Relaxed surfaces of La2Pt (Pnma)

Miller indices refer to the conventional cell with roughly a = 7.4 Å, b = 5.1 Å, c = 9.2 Å. A slab's termination, or an adsorbate's site, needn't be the most stable one. Unless it was free, the lattice is the bulk crystal's, which may come from another functional.

A (001) slab (16 La and 8 Pt atoms), relaxed in r2SCAN:
24
Lattice="5.0924 0 0 0 7.4068 0 0 0 32.4855" pbc="T T F"
La 3.819 6.958 7.807
La 1.273 2.805 8.214
Pt 1.273 5.459 8.948
Pt 3.819 1.666 9.687
La 3.819 4.54 10.39
La 1.273 0.12 10.746
La 1.273 3.867 12.468
La 3.819 1.167 12.999
Pt 3.819 5.633 13.294
Pt 1.273 1.991 14.646
La 1.273 6.464 14.83
La 3.819 3.769 15.478
La 3.819 0.066 17.008
La 1.273 2.76 17.656
Pt 1.273 5.694 17.839
Pt 3.819 1.93 19.192
La 3.819 4.87 19.486
La 1.273 0.163 20.018
La 1.273 3.823 21.739
La 3.819 0.837 22.095
Pt 3.819 5.37 22.798
Pt 1.273 1.756 23.537
La 1.273 6.508 24.272
La 3.819 3.255 24.679

A (010) slab (24 La and 12 Pt atoms), relaxed in r2SCAN with the first 12 atoms held:
36
Lattice="7.4068 0 0 0 9.2071 0 0 0 28.3711" pbc="T T F"
La 0.019 1.517 12.912
La 3.723 3.086 12.912
Pt 1.912 5.314 12.912
La 6.342 5.498 12.912
La 2.639 8.313 12.912
Pt 5.615 8.497 12.912
Pt 1.792 0.711 15.459
La 4.768 0.894 15.459
La 1.065 3.709 15.459
Pt 5.495 3.893 15.459
La 3.684 6.121 15.459
La 7.388 7.69 15.459
La 6.498 5.539 7.441
La 2.795 8.272 7.441
La 6.964 1.473 7.805
La 3.261 3.13 7.805
Pt 1.756 5.648 8.39
Pt 5.459 8.163 8.39
Pt 1.75 0.99 9.562
Pt 5.453 3.613 9.562
La 3.888 6.097 10.267
La 0.185 7.714 10.267
La 4.509 0.81 10.441
La 0.805 3.793 10.441
La 6.602 5.414 17.93
La 2.898 8.397 17.93
La 7.222 1.494 18.104
La 3.519 3.11 18.104
Pt 1.953 5.594 18.809
Pt 5.657 8.217 18.809
Pt 1.947 1.044 19.981
Pt 5.651 3.559 19.981
La 4.146 6.077 20.566
La 0.443 7.734 20.566
La 4.612 0.935 20.93
La 0.908 3.668 20.93

A (011) slab (24 La and 12 Pt atoms), relaxed in r2SCAN:
36
Lattice="7.4068 0 0 0 10.5216 0 0 0 28.2495" pbc="T T F"
La 3.241 4.824 8.093
La 0.462 10.085 8.093
La 4.977 1.586 8.83
La 6.133 6.846 8.83
Pt 2.123 1.386 9.464
Pt 1.581 6.647 9.464
La 0.644 3.893 10.137
La 3.059 9.154 10.137
Pt 5.19 4.17 10.32
Pt 5.92 9.431 10.32
La 0.143 0.751 11.696
La 3.56 6.012 11.696
La 3.574 2.136 12.138
La 0.129 7.397 12.138
Pt 1.747 4.005 13.309
Pt 1.956 9.266 13.309
La 6.29 4.198 13.366
La 4.82 9.459 13.366
La 1.117 1.394 14.884
Pt 5.659 1.587 14.941
La 2.587 6.654 14.884
Pt 5.451 6.848 14.941
La 3.832 3.456 16.112
La 7.278 8.717 16.112
La 7.264 4.841 16.553
La 3.847 10.102 16.553
Pt 2.217 1.422 17.929
Pt 1.486 6.683 17.929
La 6.763 1.699 18.112
La 4.348 6.96 18.112
Pt 5.284 4.206 18.785
Pt 5.826 9.467 18.785
La 2.43 4.006 19.419
La 1.274 9.267 19.419
La 4.166 0.768 20.157
La 6.944 6.029 20.157

A (112) slab (32 La and 16 Pt atoms), relaxed in r2SCAN with the first 22 atoms held:
48
Lattice="8.9886 0 0 -3.2183 12.4582 0 0 0 27.138" pbc="T T F"
La -1.932 12.244 11.4
Pt 4.916 9.967 11.515
La 7.223 3.279 11.745
La 3.591 2.419 11.763
La 2.013 8.634 11.779
La 1.432 5.202 12.291
La 5.065 6.061 12.273
La 3.424 12.305 12.257
Pt 0.521 10.972 12.522
La -1.62 8.695 12.637
Pt 0.687 2.279 13.115
Pt 5.083 3.375 14.022
La 4.171 9.417 14.501
Pt 2.031 7.14 14.616
La 4.338 0.452 14.847
La -0.872 5.807 14.881
La -2.513 12.051 14.865
La 7.536 2.375 15.393
La 2.18 3.234 15.375
La 0.539 9.478 15.359
Pt 6.624 8.145 15.623
La 4.484 5.868 15.738
La 4.203 2.602 8.211
La 6.549 5.211 8.646
La 1.379 6.111 8.632
La 4.895 11.499 8.622
Pt 2.079 0.51 8.796
Pt 1.946 8.931 8.782
La 0.346 2.613 9.122
La -0.993 8.894 9.165
La 4.559 7.948 9.342
La 1.246 11.638 9.52
Pt 6.561 1.307 9.601
Pt 3.665 4.955 10.015
Pt -0.956 6.227 10.785
Pt 3.508 11.885 16.353
Pt 2.105 0.699 17.123
Pt -0.79 4.347 17.537
La 1.306 6.474 17.618
La -2.007 10.164 17.796
La 5.424 3.041 18.016
La 3.545 9.218 17.973
Pt 3.692 5.144 18.342
Pt 0.606 9.181 18.356
La 8.21 0.443 18.492
La 6.646 6.613 18.516
La 1.173 12.001 18.506
La 1.567 3.052 18.927
